Relaxed structures: NaLaTi2O6

In NaLaTi2O6, every Ti atom was replaced by Sn or Hf. Each began in the structure of NaLaTi2O6, and the atoms and the lattice relaxed within its symmetry.

NaLaTi2O6 (R3), relaxed in rev-vdW-DF2 (VASP):
{"group": "R3", "cell": {"a": 5.481, "c": 13.384}, "sites": [["La", "3a", 0, 0, 0.5067], ["Na", "3a", 0, 0, 0.0049], ["O", "9b", 0.0008, 0.5583, 0.5144], ["O", "9b", 0.0013, 0.4442, 0.0145], ["Ti", "3a", 0, 0, 0.2581], ["Ti", "3a", 0, 0, 0.7568]]}

NaLaTi2O6 (R3), relaxed in HSE06 (our DFT code):
{"group": "R3", "cell": {"a": 5.452, "c": 13.349}, "sites": [["La", "3a", 0, 0, 0.5059], ["Na", "3a", 0, 0, 0.0039], ["O", "9b", 0.0001, 0.5543, 0.5149], ["O", "9b", 0.0008, 0.45, 0.015], ["Ti", "3a", 0, 0, 0.2574], ["Ti", "3a", 0, 0, 0.7563]]}

NaLaSn2O6 (R3), relaxed in HSE06 (our DFT code):
{"group": "R3", "cell": {"a": 5.666, "c": 13.769}, "sites": [["La", "3a", 0, 0, 0.5085], ["Na", "3a", 0, 0, 0.0088], ["O", "9b", 0.0011, 0.5839, 0.512], ["O", "9b", 0.0024, 0.4228, 0.0126], ["Sn", "3a", 0, 0, 0.2617], ["Sn", "3a", 0, 0, 0.7603]]}

NaLaHf2O6 (R3), relaxed in rev-vdW-DF2 (VASP):
{"group": "R3", "cell": {"a": 5.719, "c": 14.046}, "sites": [["Hf", "3a", 0, 0, 0.2609], ["Hf", "3a", 0, 0, 0.759], ["La", "3a", 0, 0, 0.501], ["Na", "3a", 0, 0, 0.0004], ["O", "9b", 0.0043, 0.5886, 0.5145], ["O", "9b", 0.0079, 0.4279, 0.0162]]}

NaLaHf2O6 (R3), relaxed in MS1 (VASP):
{"group": "R3", "cell": {"a": 5.701, "c": 14.106}, "sites": [["Hf", "3a", 0, 0, 0.2414], ["Hf", "3a", 0, 0, 0.7392], ["La", "3a", 0, 0, 0.5011], ["Na", "3a", 0, 0, 0.0039], ["O", "9b", 0.0823, 0.744, 0.8177], ["O", "9b", 0.0977, 0.3422, 0.316]]}

NaLaHf2O6 (R3), relaxed in HSE06 (our DFT code):
{"group": "R3", "cell": {"a": 5.716, "c": 14.142}, "sites": [["Hf", "3a", 0, 0, 0.2411], ["Hf", "3a", 0, 0, 0.7395], ["La", "3a", 0, 0, 0.5033], ["Na", "3a", 0, 0, 0.0036], ["O", "9b", 0.0817, 0.7432, 0.8178], ["O", "9b", 0.0986, 0.3439, 0.3153]]}

NaLaHf2O6 (R3), relaxed in HSE12s (our DFT code):
{"group": "R3", "cell": {"a": 5.702, "c": 14.079}, "sites": [["Hf", "3a", 0, 0, 0.2607], ["Hf", "3a", 0, 0, 0.7591], ["La", "3a", 0, 0, 0.498], ["Na", "3a", 0, 0, 0.9968], ["O", "9b", 0.0051, 0.5896, 0.5153], ["O", "9b", 0.0099, 0.4316, 0.0176]]}

NaLaSn2O6 (R3), held on the lattice of NaLaTi2O6, relaxed in PBEsol (our DFT code):
{"group": "R3", "cell": {"a": 5.45, "c": 13.319}, "sites": [["La", "3a", 0, 0, 0.5113], ["Na", "3a", 0, 0, 0.0112], ["O", "9b", 0, 0.5832, 0.5114], ["O", "9b", 0, 0.4036, 0.0114], ["Sn", "3a", 0, 0, 0.263], ["Sn", "3a", 0, 0, 0.7597]]}

NaLaSn2O6 (started in R3), held on the lattice of NaLaTi2O6, relaxed in r2SCAN (our DFT code):
{"group": "R32", "cell": {"a": 5.469, "c": 13.386}, "sites": [["La", "3b", 0, 0, 0.5], ["Na", "3a", 0, 0, 0], ["O", "9d", 0, 0.4077, 0], ["O", "9e", 0, 0.5799, 0.5], ["Sn", "6c", 0, 0, 0.2515]]}

NaLaSn2O6 (R3), held on the lattice of NaLaTi2O6, relaxed in HSE06 (our DFT code):
{"group": "R3", "cell": {"a": 5.452, "c": 13.349}, "sites": [["La", "3a", 0, 0, 0.5113], ["Na", "3a", 0, 0, 0.0114], ["O", "9b", 0.0749, 0.3333, 0.3447], ["O", "9b", 0.0857, 0.7524, 0.8447], ["Sn", "3a", 0, 0, 0.2627], ["Sn", "3a", 0, 0, 0.7599]]}

NaLaSn2O6 (R3), held on the lattice of NaLaTi2O6, relaxed in HSE12s (our DFT code):
{"group": "R3", "cell": {"a": 5.427, "c": 13.25}, "sites": [["La", "3a", 0, 0, 0.5113], ["Na", "3a", 0, 0, 0.0112], ["O", "9b", 0, 0.4091, 0.0113], ["O", "9b", 0, 0.5797, 0.5113], ["Sn", "3a", 0, 0, 0.2626], ["Sn", "3a", 0, 0, 0.7601]]}
